Relaxed structures from a DFT study of randomly placed Pt atoms on Ni sites in NiSi (Pnma); 6.2 per 100 lattice sites, or 12% of the Ni sites

They can include metastable forms, forms that only their symmetry keeps from distorting, and reference structures, such as a clean host or a free molecule. Many lattices were held, and may come from another functional. Learned potentials proposed many of the starting structures, and made any amorphous part.

A periodic cell (84 Ni, 12 Pt and 96 Si atoms), relaxed in PBEsol with the lattice free:
192
Lattice="-0.0007 6.7423 -11.2256 -10.3395 -6.7368 -5.6102 -10.3377 6.7358 5.6082" pbc="T T T"
Ni -10.405 -0.858 -15.071
Si -11.994 0.852 -14.5
Si -13.766 2.537 -13.472
Si -8.742 2.552 -13.435
Ni -10.311 0.843 -12.966
Ni -10.296 4.249 -12.95
Ni -15.449 4.225 -12.947
Ni -5.145 4.231 -12.939
Ni -12.868 0.825 -12.275
Ni -7.712 0.864 -12.254
Ni -12.856 4.238 -12.261
Ni -7.725 4.239 -12.246
Si -11.28 -0.818 -11.689
Si -11.261 2.538 -11.703
Si -6.115 2.536 -11.7
Si -16.394 5.844 -11.663
Si -11.255 5.901 -11.667
Si -6.119 5.891 -11.655
Si -14.563 0.834 -10.773
Si -9.416 0.859 -10.756
Si -9.472 -2.382 -10.741
Si -14.553 4.198 -10.748
Si -9.417 4.214 -10.731
Si -4.267 4.22 -10.743
Ni -12.977 -0.827 -10.174
Ni -12.95 2.529 -10.188
Ni -7.805 2.528 -10.171
Ni -18.141 5.886 -10.175
Ni -12.95 5.865 -10.164
Ni -7.803 -0.798 -10.135
Ni -7.814 5.883 -10.145
Ni -2.628 5.875 -10.14
Pt -10.382 -4.177 -9.478
Ni -10.405 -0.767 -9.452
Ni -15.524 2.489 -9.506
Ni -10.373 2.52 -9.484
Ni -5.244 2.545 -9.494
Ni -15.523 5.915 -9.488
Ni -10.366 5.894 -9.461
Ni -5.248 5.84 -9.434
Si -17.159 4.192 -9.057
Si -11.996 0.855 -8.904
Si -6.83 0.867 -8.882
Si -11.975 4.19 -8.904
Si -6.86 4.196 -8.886
Si -1.677 4.219 -8.882
Si -12.048 -2.449 -8.848
Si -17.13 7.516 -8.83
Si -11.972 7.501 -8.842
Si -6.863 7.527 -8.844
Si -13.861 -0.813 -7.963
Si -8.695 -0.8 -7.951
Si -13.796 2.482 -7.995
Si -8.681 2.516 -7.96
Si -3.569 2.641 -8
Si -13.792 5.934 -7.973
Si -3.521 5.904 -7.952
Si -19.036 5.993 -8.011
Si -8.678 9.242 -7.954
Si -8.697 5.884 -7.91
Si -13.916 9.262 -7.832
Ni -15.436 0.831 -7.362
Ni -10.305 0.866 -7.369
Ni -5.162 0.853 -7.376
Pt -15.435 4.219 -7.375
Ni -10.29 4.174 -7.383
Ni -5.159 4.223 -7.363
Ni -10.292 7.576 -7.361
Ni -5.116 7.552 -7.356
Ni -10.308 -2.468 -7.344
Ni -15.45 7.578 -7.337
Ni -10.291 10.905 -7.322
Ni -12.87 -2.477 -6.668
Ni -7.712 -2.432 -6.668
Ni -12.88 0.843 -6.675
Ni -7.713 0.853 -6.672
Pt -18.094 4.216 -6.69
Ni -12.859 4.185 -6.674
Ni -7.703 4.198 -6.682
Ni -2.554 4.263 -6.669
Ni -7.7 7.587 -6.67
Ni -12.885 7.587 -6.647
Ni -12.892 10.936 -6.624
Ni -7.694 10.872 -6.637
Si -11.312 5.869 -6.201
Si -11.275 -0.798 -6.083
Si -6.105 -0.814 -6.092
Si -11.28 2.521 -6.087
Si -6.097 2.528 -6.104
Si -6.101 5.904 -6.099
Si -6.06 9.24 -6.091
Si -11.277 9.252 -6.082
Si -11.238 -4.135 -6.035
Si -16.379 2.449 -6.007
Si -16.414 5.993 -5.995
Si -11.234 12.581 -6.043
Si -9.445 -2.454 -5.158
Si -14.548 -2.447 -5.198
Si -9.418 0.841 -5.169
Si -9.38 4.104 -5.196
Si -4.259 4.238 -5.164
Si -9.411 7.656 -5.208
Si -9.533 -5.904 -5.089
Si -14.544 0.839 -5.12
Si -4.314 0.852 -5.066
Si -14.52 4.204 -5.05
Si -14.567 7.588 -5.105
Si -9.393 10.936 -5.123
Ni -7.804 -0.799 -4.558
Ni -12.958 2.494 -4.553
Ni -7.787 2.491 -4.583
Ni -2.666 2.599 -4.562
Ni -12.974 5.889 -4.583
Ni -7.77 5.93 -4.593
Ni -7.78 9.214 -4.588
Ni -12.987 9.298 -4.575
Ni -12.925 -4.159 -4.519
Pt -7.775 -4.164 -4.497
Ni -12.95 -0.84 -4.547
Ni -18.097 2.527 -4.543
Ni -5.237 -0.859 -3.865
Ni -15.535 -0.842 -3.852
Ni -10.38 -0.817 -3.86
Ni -10.401 2.482 -3.876
Ni -5.232 2.554 -3.879
Pt -10.366 5.869 -3.899
Ni -5.208 5.918 -3.884
Ni -10.407 9.299 -3.875
Ni -10.402 -4.17 -3.818
Ni -15.533 2.526 -3.84
Ni -15.561 5.901 -3.849
Si -17.109 0.839 -3.358
Si -6.79 4.224 -3.415
Si -12.022 7.631 -3.377
Si -11.979 -2.492 -3.252
Si -12 0.824 -3.263
Si -6.817 0.843 -3.28
Si -1.737 0.86 -3.331
Si -17.161 4.234 -3.279
Si -12.041 4.151 -3.266
Si -6.789 7.584 -3.286
Si -6.819 -2.425 -3.199
Si -3.55 -0.938 -2.377
Si -8.699 2.416 -2.411
Si -3.565 2.626 -2.365
Si -13.87 5.821 -2.391
Si -8.703 9.198 -2.417
Si -13.843 -0.862 -2.335
Si -8.683 -0.85 -2.343
Si -13.854 2.49 -2.327
Si -18.964 2.636 -2.314
Si -8.617 5.992 -2.344
Ni -15.441 0.816 -1.767
Ni -10.288 0.795 -1.753
Ni -5.155 0.795 -1.763
Ni -15.473 4.232 -1.768
Ni -10.316 4.155 -1.775
Ni -5.12 4.25 -1.784
Ni -10.306 7.608 -1.781
Ni -10.324 10.993 -1.784
Pt -18.065 0.817 -1.067
Ni -12.878 0.796 -1.067
Ni -7.703 0.8 -1.057
Pt -2.573 0.848 -1.053
Ni -12.89 4.189 -1.083
Pt -7.712 4.189 -1.091
Pt -12.931 7.601 -1.079
Ni -7.648 7.617 -1.07
Si -11.273 5.844 -0.563
Si -11.278 9.336 -0.554
Si -11.219 2.479 -0.54
Si -6.068 2.475 -0.544
Si -16.333 2.561 -0.499
Si -6.039 5.929 -0.44
Si -14.61 0.795 0.434
Si -14.621 4.25 0.427
Si -9.352 7.587 0.361
Si -4.297 0.725 0.524
Si -9.391 0.812 0.468
Si -9.449 4.066 0.471
Ni -12.993 5.868 1.04
Pt -12.955 2.511 1.071
Ni -7.791 2.478 1.067
Ni -7.754 5.904 1.053
Pt -10.37 5.868 1.734
Ni -10.365 2.449 1.779
Ni -15.534 2.526 1.776
Pt -5.179 2.545 1.759
Si -12.029 4.222 2.45
Si -6.856 4.234 2.382
Si -8.644 5.776 3.312
Ni -10.335 7.597 3.891

A periodic cell (84 Ni, 12 Pt and 96 Si atoms), relaxed in PBEsol with the lattice free:
192
Lattice="0.0003 0.0015 -11.2294 -10.3595 -10.0915 0.0017 -10.3612 10.0933 -0.0011" pbc="T T T"
Si -9.407 -5.822 -10.801
Si -9.427 -2.519 -10.752
Si -4.21 -2.439 -10.8
Si -19.76 0.764 -10.806
Si -9.497 0.799 -10.825
Si -4.217 0.844 -10.772
Si -14.582 0.922 -10.819
Si -14.58 4.113 -10.813
Si -9.489 4.257 -10.786
Si -9.442 7.589 -10.767
Si -14.588 -5.889 -10.749
Si -14.535 -2.59 -10.714
Ni -7.8 -7.568 -10.171
Ni -12.977 -4.219 -10.174
Ni -7.814 -4.212 -10.202
Ni -18.2 -0.843 -10.155
Ni -12.985 -0.843 -10.19
Ni -7.821 -0.829 -10.223
Ni -2.621 -0.84 -10.178
Ni -12.989 2.541 -10.192
Pt -7.792 2.508 -10.194
Ni -2.642 2.518 -10.181
Ni -12.958 5.894 -10.186
Ni -7.853 5.924 -10.181
Pt -10.386 -7.581 -9.484
Ni -15.571 -4.209 -9.472
Ni -10.421 -4.187 -9.497
Pt -5.182 -4.226 -9.505
Ni -10.441 -0.857 -9.521
Pt -15.572 -0.821 -9.473
Ni -5.199 -0.801 -9.486
Ni -15.609 2.516 -9.469
Ni -10.434 2.536 -9.512
Ni -5.184 2.508 -9.486
Ni -10.437 5.912 -9.507
Ni -10.413 9.242 -9.472
Si -6.82 -2.474 -8.992
Si -12.094 0.851 -8.968
Si -6.772 4.287 -8.953
Si -12.064 -5.855 -8.867
Si -6.883 -5.922 -8.859
Si -17.244 -2.559 -8.854
Si -12.027 -2.522 -8.908
Si -6.797 0.768 -8.851
Si -1.703 0.796 -8.864
Si -12.012 4.206 -8.91
Si -12.018 7.579 -8.903
Si -17.254 0.883 -8.84
Si -8.696 -0.791 -8.083
Si -8.734 -4.282 -8.013
Si -13.885 -4.197 -7.953
Si -3.514 -0.847 -7.963
Si -13.891 2.527 -7.974
Si -8.733 2.495 -7.955
Si -8.765 5.979 -8.003
Si -19.078 -0.83 -7.943
Si -13.827 -0.824 -7.868
Si -3.528 2.512 -7.945
Si -13.809 5.886 -7.888
Si -8.669 -7.591 -7.848
Ni -10.322 -5.897 -7.356
Ni -10.343 -2.508 -7.392
Ni -5.11 -2.485 -7.369
Ni -5.105 0.823 -7.366
Ni -15.495 4.158 -7.356
Ni -10.347 4.217 -7.377
Ni -5.119 4.219 -7.389
Ni -10.325 7.606 -7.366
Ni -10.331 -9.283 -7.337
Ni -15.507 -2.531 -7.348
Pt -10.369 0.826 -7.343
Ni -15.499 0.873 -7.335
Ni -12.9 -5.909 -6.7
Ni -7.719 -5.905 -6.67
Ni -18.096 -2.495 -6.661
Ni -12.913 -2.525 -6.692
Pt -7.75 -2.49 -6.715
Ni -7.714 0.817 -6.657
Ni -2.532 0.825 -6.683
Ni -12.942 0.884 -6.656
Ni -12.907 4.165 -6.688
Pt -7.758 4.236 -6.672
Ni -12.896 7.611 -6.685
Ni -18.095 0.814 -6.646
Si -11.225 -4.209 -6.169
Si -6.115 2.474 -6.158
Si -11.238 5.907 -6.152
Si -11.309 -7.587 -6.089
Si -6.003 -4.235 -6.114
Si -16.483 -0.826 -6.086
Si -0.929 -0.841 -6.07
Si -16.495 2.51 -6.074
Si -16.443 -4.152 -6.037
Si -11.349 -0.913 -6.022
Si -6.07 -0.796 -6.033
Si -11.316 2.601 -6.013
Si -9.47 -5.941 -5.17
Si -14.628 -5.849 -5.238
Si -14.644 -2.465 -5.167
Si -4.272 -2.481 -5.166
Si -4.202 0.765 -5.177
Si -14.639 4.151 -5.162
Si -9.527 -2.488 -5.106
Si -19.808 0.835 -5.144
Si -14.625 0.851 -5.146
Si -9.425 7.588 -5.138
Si -9.376 0.845 -5.04
Si -9.493 4.21 -5.046
Ni -7.829 -7.604 -4.562
Pt -12.954 -4.203 -4.555
Ni -18.186 -0.806 -4.563
Ni -2.619 -0.825 -4.558
Ni -13.022 2.503 -4.553
Ni -2.601 2.489 -4.556
Pt -7.784 -4.237 -4.509
Ni -13.022 -0.81 -4.546
Ni -7.814 -0.82 -4.53
Ni -7.815 2.521 -4.526
Pt -12.967 5.89 -4.533
Ni -7.841 5.898 -4.54
Ni -10.399 -7.586 -3.865
Ni -15.598 -4.203 -3.865
Ni -15.594 -0.809 -3.881
Ni -15.588 2.513 -3.861
Pt -5.19 2.525 -3.861
Ni -10.396 9.253 -3.864
Ni -10.391 -4.222 -3.835
Ni -5.199 -4.208 -3.833
Ni -5.214 -0.858 -3.843
Ni -10.407 -0.829 -3.837
Ni -10.402 2.511 -3.836
Ni -10.393 5.926 -3.847
Si -17.273 -2.507 -3.355
Si -17.197 0.846 -3.285
Si -1.635 0.826 -3.282
Si -12.014 0.851 -3.296
Si -11.971 -5.972 -3.237
Si -6.811 -5.994 -3.224
Si -6.811 -2.452 -3.212
Si -11.991 -2.44 -3.217
Si -6.87 0.802 -3.23
Si -11.999 4.125 -3.224
Si -6.881 4.26 -3.224
Si -11.99 7.657 -3.219
Si -13.851 -0.791 -2.358
Si -13.871 2.525 -2.356
Si -8.713 -7.569 -2.343
Si -13.862 -4.249 -2.279
Si -8.714 -0.853 -2.322
Si -19.059 -0.831 -2.342
Si -3.499 -0.847 -2.349
Si -8.702 2.52 -2.317
Si -3.443 2.516 -2.255
Si -8.728 5.903 -2.322
Si -8.739 -4.204 -2.224
Si -13.925 5.891 -2.212
Ni -10.306 -9.268 -1.758
Ni -10.328 0.841 -1.77
Ni -15.493 0.881 -1.766
Ni -10.299 -5.898 -1.739
Pt -15.527 -2.513 -1.747
Ni -10.306 -2.514 -1.729
Ni -5.117 -2.494 -1.735
Ni -5.106 0.796 -1.746
Ni -15.48 4.162 -1.747
Ni -10.313 4.202 -1.747
Ni -5.126 4.224 -1.728
Ni -10.298 7.594 -1.739
Ni -7.716 -5.919 -1.055
Ni -18.124 -2.518 -1.054
Ni -7.732 0.808 -1.076
Ni -2.521 0.801 -1.061
Ni -18.094 0.87 -1.083
Ni -12.898 0.858 -1.081
Ni -12.888 4.186 -1.058
Ni -7.749 4.229 -1.063
Ni -12.878 7.597 -1.053
Ni -12.88 -5.879 -1.035
Ni -12.881 -2.523 -1.046
Ni -7.725 -2.498 -1.041
Si -11.326 -7.589 -0.553
Si -6.154 -4.214 -0.594
Si -6.034 2.504 -0.552
Si -11.286 -4.205 -0.48
Si -11.317 -0.836 -0.492
Si -6.095 -0.83 -0.465
Si -0.911 -0.834 -0.456
Si -16.561 -0.746 -0.512
Si -16.483 2.515 -0.452
Si -11.288 2.516 -0.488
Si -11.307 5.902 -0.508
Si -6.151 5.823 -0.414

A periodic cell (84 Ni, 12 Pt and 96 Si atoms), relaxed in PBEsol with the lattice free:
192
Lattice="5.2111 -0.001 -11.2652 10.418 6.6699 5.6311 5.2179 -13.3554 0.002" pbc="T T T"
Si 6.18 -2.594 -10.712
Ni 7.809 -7.51 -10.196
Ni 7.794 -4.246 -10.19
Pt 7.811 -0.829 -10.193
Ni 10.395 -10.801 -9.513
Ni 10.402 -7.503 -9.498
Ni 10.373 -4.202 -9.518
Ni 5.186 -0.868 -9.465
Si 8.778 -9.154 -8.889
Si 13.956 -9.169 -8.921
Si 8.773 -5.875 -8.893
Si 8.774 -2.609 -8.871
Si 8.759 0.925 -8.855
Si 12.134 -10.799 -8.014
Si 6.905 -7.504 -7.996
Si 12.095 -7.523 -7.977
Si 12.057 -4.255 -8.031
Si 6.896 -4.214 -7.973
Si 12.032 -0.758 -8.046
Si 6.893 -0.886 -7.886
Ni 15.639 -9.187 -7.402
Ni 10.478 -9.147 -7.385
Ni 10.467 -5.879 -7.388
Ni 15.649 -5.861 -7.375
Ni 5.263 -2.579 -7.384
Ni 10.445 -2.513 -7.389
Pt 5.237 0.859 -7.351
Ni 10.421 0.816 -7.35
Ni 7.866 -9.152 -6.691
Ni 13.07 -9.183 -6.688
Ni 7.869 -5.869 -6.685
Ni 13.08 -5.85 -6.688
Ni 7.859 -2.548 -6.675
Pt 13.045 -2.496 -6.701
Ni 13.06 0.8 -6.665
Ni 7.856 0.858 -6.652
Pt 13.028 4.145 -6.681
Si 14.652 -7.522 -6.162
Si 9.452 -4.207 -6.175
Si 9.485 -7.511 -6.074
Si 4.249 -0.934 -6.078
Si 9.443 -0.856 -6.095
Si 9.458 2.511 -6.077
Si 9.465 -10.739 -6.035
Si 14.73 -4.195 -6.046
Si 14.745 -0.798 -6.021
Si 14.716 2.356 -6.012
Si 14.783 5.883 -5.968
Si 6.159 -9.154 -5.188
Si 11.363 -9.164 -5.179
Si 6.165 -5.85 -5.175
Si 11.396 -5.935 -5.208
Si 6.136 -2.543 -5.179
Si 16.588 -2.473 -5.159
Si 11.345 0.817 -5.16
Si 16.616 0.798 -5.158
Si 16.542 -5.746 -5.119
Si 11.292 -2.412 -5.142
Si 11.294 4.055 -5.131
Si 6.177 0.852 -5.035
Ni 7.76 -10.813 -4.567
Ni 7.766 -7.519 -4.579
Ni 12.987 -7.533 -4.566
Ni 7.762 -4.188 -4.578
Ni 18.221 -4.109 -4.555
Ni 2.578 -0.853 -4.577
Ni 7.732 -0.88 -4.6
Ni 12.986 -0.809 -4.552
Ni 7.751 2.545 -4.576
Ni 18.237 -7.548 -4.501
Ni 13.013 -4.183 -4.541
Ni 12.988 2.448 -4.53
Ni 10.357 -10.794 -3.869
Ni 5.191 -7.507 -3.882
Ni 10.369 -7.533 -3.868
Ni 5.179 -4.198 -3.885
Pt 10.394 -4.205 -3.87
Ni 5.13 -0.871 -3.899
Ni 10.344 -0.8 -3.861
Ni 15.606 -0.832 -3.852
Ni 10.359 2.438 -3.85
Pt 15.614 -7.52 -3.847
Ni 15.594 -4.101 -3.84
Ni 15.604 2.436 -3.845
Si 8.739 0.821 -3.398
Si 8.725 -9.162 -3.269
Si 8.69 -5.899 -3.255
Si 19.131 -5.82 -3.322
Si 3.537 -2.55 -3.301
Si 8.696 -2.473 -3.254
Si 13.965 -2.475 -3.272
Si 3.542 0.86 -3.338
Si 13.989 4.123 -3.264
Si 13.934 -9.231 -3.214
Si 13.941 -5.805 -3.235
Si 13.971 0.808 -3.241
Si 6.889 -10.826 -2.358
Si 6.869 -7.512 -2.351
Si 12.081 -7.511 -2.371
Si 6.87 -4.192 -2.365
Si 6.796 -0.947 -2.418
Si 1.748 -0.803 -2.385
Si 12.083 -0.825 -2.378
Si 6.827 2.602 -2.386
Si 12.146 -4.166 -2.259
Si 17.313 -4.146 -2.345
Si 12.083 2.461 -2.349
Si 17.399 -7.531 -2.25
Ni 10.429 -9.159 -1.767
Ni 10.44 -5.887 -1.767
Ni 5.258 -5.846 -1.757
Ni 5.229 -2.576 -1.775
Ni 10.446 -2.469 -1.768
Ni 15.696 -2.452 -1.77
Ni 10.459 0.791 -1.786
Ni 15.695 0.811 -1.756
Ni 5.202 0.864 -1.807
Ni 5.289 -9.155 -1.742
Ni 15.713 -5.834 -1.743
Ni 10.489 4.149 -1.744
Ni 7.847 -9.167 -1.061
Ni 13.066 -9.122 -1.054
Ni 13.095 -5.893 -1.073
Ni 7.827 -5.845 -1.066
Ni 2.671 -2.563 -1.076
Ni 7.826 -2.523 -1.063
Ni 13.101 -2.44 -1.088
Pt 7.801 0.787 -1.128
Ni 13.079 0.809 -1.059
Ni 2.646 0.873 -1.096
Ni 13.088 4.097 -1.051
Ni 18.284 -5.804 -1.036
Si 9.427 -4.178 -0.577
Si 14.796 -4.151 -0.554
Si 4.298 -0.86 -0.59
Si 9.458 -10.831 -0.488
Si 9.43 -7.506 -0.482
Si 14.745 -7.517 -0.47
Si 4.265 -4.21 -0.457
Si 14.718 -0.821 -0.457
Si 14.708 2.447 -0.457
Si 9.579 2.504 -0.508
Si 4.317 -7.493 -0.436
Si 9.492 -0.871 -0.436
Si 11.292 -9.138 0.407
Si 11.327 -5.943 0.362
Si 11.368 -2.393 0.376
Si 11.367 0.812 0.419
Si 6.143 -12.463 0.45
Si 6.176 -9.15 0.478
Si 6.149 -5.846 0.457
Si 16.605 -5.827 0.465
Si 6.127 -2.534 0.455
Si 5.994 0.802 0.455
Si 11.394 4.135 0.464
Ni 7.777 -10.822 1.049
Ni 12.982 -7.486 1.009
Ni 7.749 -4.182 1.03
Pt 13.063 -4.167 1.036
Ni 7.73 -0.858 1.043
Ni 13.006 -0.81 1.05
Ni 12.999 2.448 1.041
Ni 7.763 -7.5 1.064
Pt 7.776 2.507 1.07
Ni 10.322 -7.52 1.733
Ni 15.668 -7.51 1.72
Pt 10.368 -4.173 1.738
Ni 5.153 -0.871 1.745
Ni 10.42 2.43 1.735
Ni 5.127 2.529 1.746
Ni 15.639 -4.141 1.75
Ni 10.391 -0.801 1.752
Si 14.082 -5.918 2.301
Si 8.736 -2.453 2.285
Si 14 0.814 2.347
Si 8.783 4.271 2.254
Si 8.7 -5.869 2.385
Si 14.014 -2.419 2.404
Si 8.766 0.751 2.418
Si 12.034 -7.514 3.167
Si 12.155 2.406 3.231
Si 12.106 -0.836 3.25
Si 6.785 2.406 3.318
Si 12.093 -4.048 3.371
Ni 15.727 -5.822 3.875
Ni 10.462 -2.447 3.897
Ni 10.498 0.785 3.881
Pt 10.506 4.136 3.876
Pt 13.08 -5.843 4.576
Ni 13.101 -2.419 4.603
Ni 13.094 0.785 4.572
Si 14.75 -4.098 5.197
